Relaxed structures: P6/mmm ThIr5(10-10) on Fm-3m Au(111)

2 cells of ThIr5(10-10) on 6 of Au(111), with [1-210] along [1-21]; the film is strained by +0.7% and −4.7% in the plane and +2.9% along its normal. The learned potential PET-MAD placed the film on the substrate, for up to three pairs of terminations. DFT then relaxed up to 6 Å on each side of the interface, with the rest of the substrate held and the rest of the film rigid, and the same atoms of each slab alone.

The interface (30 Au, 30 Ir and 6 Th atoms), relaxed in r2SCAN+rVV10:
66
Lattice="0 5.0357 0 -8.722 0 0 0 0 38.4" pbc="T T F"
Au -8.721 1.676 7.253
Au -5.813 1.676 7.253
Au -2.906 1.676 7.253
Au -7.267 4.194 7.253
Au -4.359 4.194 7.253
Au -1.452 4.194 7.253
Au -7.268 2.514 9.681
Au -4.361 2.514 9.681
Au -1.453 2.514 9.681
Au -5.814 5.032 9.681
Au -2.907 5.032 9.681
Au 0 5.032 9.681
Au -7.268 0.839 12.052
Au -4.361 0.839 12.052
Au -1.454 0.839 12.052
Au -5.815 3.357 12.052
Au -2.907 3.357 12.052
Au 0 3.357 12.052
Au -7.267 4.13 14.349
Au -2.906 1.673 14.414
Au -4.365 4.217 14.395
Au -1.46 4.206 14.395
Au -5.809 1.649 14.478
Au -0.015 1.65 14.48
Au -4.304 2.61 16.799
Au -1.527 2.607 16.837
Au -8.661 4.784 16.784
Au -5.892 4.787 16.822
Au -2.916 0.172 16.905
Au -7.276 2.196 16.929
Ir -2.937 3.591 19.115
Ir -7.297 3.801 19.129
Th -0.716 1.128 19.368
Th -5.078 1.211 19.368
Ir -0.763 3.639 20.668
Ir -5.125 3.74 20.668
Ir -7.272 2.364 21.357
Ir -2.912 5.016 21.351
Ir -2.972 2.505 21.581
Ir -7.334 4.872 21.598
Ir -5.122 1.131 22.335
Ir -0.763 1.214 22.336
Ir -7.305 1.156 23.843
Ir -2.944 1.19 23.84
Th -5.138 3.671 23.882
Th -0.778 3.71 23.882
Ir -5.129 1.175 25.431
Ir -0.768 1.175 25.431
Ir -7.309 2.434 26.214
Ir -2.948 2.434 26.214
Ir -7.31 4.951 26.214
Ir -2.949 4.951 26.214
Ir -5.126 3.689 26.992
Ir -0.765 3.689 26.992
Th -5.145 1.167 28.409
Th -0.784 1.167 28.409
Ir -7.308 3.695 28.584
Ir -2.947 3.695 28.584
Ir -5.132 3.676 30.428
Ir -0.771 3.676 30.428
Ir -7.312 2.392 30.846
Ir -2.951 2.392 30.846
Ir -7.312 4.952 30.868
Ir -2.951 4.952 30.868
Ir -5.132 1.156 31.235
Ir -0.771 1.156 31.235

The strained slab of P6/mmm ThIr5(10-10) alone (30 Ir and 6 Th atoms), relaxed in r2SCAN+rVV10:
36
Lattice="0 5.0357 0 -8.722 0 0 0 0 25.6" pbc="T T F"
Ir -7.281 3.87 6.716
Ir -2.921 3.87 6.716
Th -5.12 1.104 6.849
Th -0.76 1.103 6.849
Ir -5.1 3.612 8.172
Ir -0.739 3.61 8.171
Ir -7.282 2.258 8.82
Ir -2.923 2.257 8.82
Ir -7.283 4.755 9.234
Ir -2.919 4.755 9.234
Ir -5.101 1.123 9.757
Ir -0.74 1.124 9.757
Ir -7.281 1.206 11.351
Ir -2.92 1.206 11.351
Th -0.744 3.687 11.449
Th -5.104 3.687 11.45
Ir -5.1 1.208 12.952
Ir -0.739 1.208 12.952
Ir -7.281 2.467 13.735
Ir -2.92 2.467 13.735
Ir -7.281 4.984 13.735
Ir -2.92 4.984 13.735
Ir -5.098 3.723 14.513
Ir -0.737 3.723 14.513
Th -5.117 1.201 15.93
Th -0.756 1.201 15.93
Ir -7.279 3.728 16.105
Ir -2.918 3.728 16.105
Ir -5.103 3.709 17.949
Ir -0.742 3.709 17.949
Ir -7.284 2.425 18.367
Ir -2.923 2.425 18.367
Ir -7.284 4.985 18.389
Ir -2.923 4.985 18.389
Ir -5.104 1.189 18.756
Ir -0.743 1.189 18.756

The interface (30 Au, 30 Ir and 6 Th atoms), relaxed in r2SCAN+rVV10:
66
Lattice="0 5.0357 0 -8.722 0 0 0 0 38.4" pbc="T T F"
Au -8.721 1.676 7.317
Au -5.813 1.676 7.317
Au -2.906 1.676 7.317
Au -7.267 4.194 7.317
Au -4.359 4.194 7.317
Au -1.452 4.194 7.317
Au -7.268 2.514 9.745
Au -4.361 2.514 9.745
Au -1.453 2.514 9.745
Au -5.814 5.032 9.745
Au -2.907 5.032 9.745
Au 0 5.032 9.745
Au -7.268 0.839 12.117
Au -4.361 0.839 12.117
Au -1.454 0.839 12.117
Au -5.815 3.357 12.117
Au -2.907 3.357 12.117
Au 0 3.357 12.117
Au -1.452 4.185 14.433
Au -5.813 1.622 14.493
Au -2.899 1.715 14.47
Au -0.006 1.715 14.471
Au -7.24 4.184 14.492
Au -4.386 4.184 14.493
Au -2.887 0.043 16.714
Au -0.014 0.04 16.713
Au -7.243 2.37 16.839
Au -4.381 2.371 16.837
Au -1.451 2.583 16.986
Au -5.811 4.869 17.027
Ir -7.968 3.912 19.011
Ir -3.647 3.91 19.011
Ir -1.448 0.437 19.109
Ir -5.81 2.446 19.267
Ir -1.444 2.963 19.806
Ir -5.806 4.961 19.858
Ir -8.011 1.375 20.005
Ir -3.607 1.381 20.003
Ir -5.793 1.549 21.832
Ir -1.434 1.453 21.854
Th -7.978 3.975 21.968
Th -3.613 3.975 21.967
Ir -7.974 1.451 23.413
Ir -3.621 1.452 23.413
Ir -5.798 0.189 24.222
Ir -1.437 0.189 24.222
Ir -5.798 2.708 24.221
Ir -1.437 2.708 24.221
Ir -7.979 3.966 25.005
Ir -3.618 3.966 25.005
Th -8.003 1.384 26.5
Th -3.642 1.384 26.5
Ir -5.803 4.005 26.576
Ir -1.441 4.005 26.576
Ir -7.979 3.846 28.14
Ir -3.618 3.846 28.14
Ir -5.802 2.335 28.57
Ir -1.441 2.335 28.57
Ir -5.801 4.87 29.193
Ir -1.44 4.87 29.193
Ir -7.976 1.292 29.688
Ir -3.615 1.292 29.688
Ir -5.795 1.725 31.11
Ir -1.434 1.725 31.11
Th -8.002 3.821 31.094
Th -3.641 3.821 31.094

The strained slab of P6/mmm ThIr5(10-10) alone (30 Ir and 6 Th atoms), relaxed in r2SCAN+rVV10:
36
Lattice="0 5.0357 0 -8.722 0 0 0 0 25.6" pbc="T T F"
Ir -8.71 3.931 6.76
Ir -4.349 3.931 6.76
Ir -8.685 1.413 7.272
Ir -4.324 1.413 7.272
Ir -6.514 0.14 7.434
Ir -2.153 0.14 7.434
Ir -6.512 2.695 7.456
Ir -2.151 2.695 7.456
Ir -5.748 1.434 9.591
Ir -1.387 1.434 9.591
Th -8.2 3.944 9.629
Th -3.839 3.944 9.629
Ir -7.946 1.415 11.085
Ir -3.585 1.415 11.085
Ir -5.795 0.16 11.935
Ir -1.433 0.16 11.935
Ir -5.794 2.679 11.935
Ir -1.433 2.679 11.935
Ir -7.975 3.938 12.719
Ir -3.614 3.938 12.719
Th -7.999 1.355 14.213
Th -3.638 1.355 14.213
Ir -5.799 3.976 14.289
Ir -1.438 3.976 14.289
Ir -7.976 3.817 15.854
Ir -3.614 3.817 15.854
Ir -5.798 2.306 16.284
Ir -1.437 2.306 16.284
Ir -5.797 4.841 16.907
Ir -1.436 4.841 16.907
Ir -7.972 1.264 17.401
Ir -3.611 1.264 17.401
Ir -5.791 1.696 18.824
Ir -1.43 1.696 18.824
Th -7.998 3.792 18.808
Th -3.637 3.792 18.808
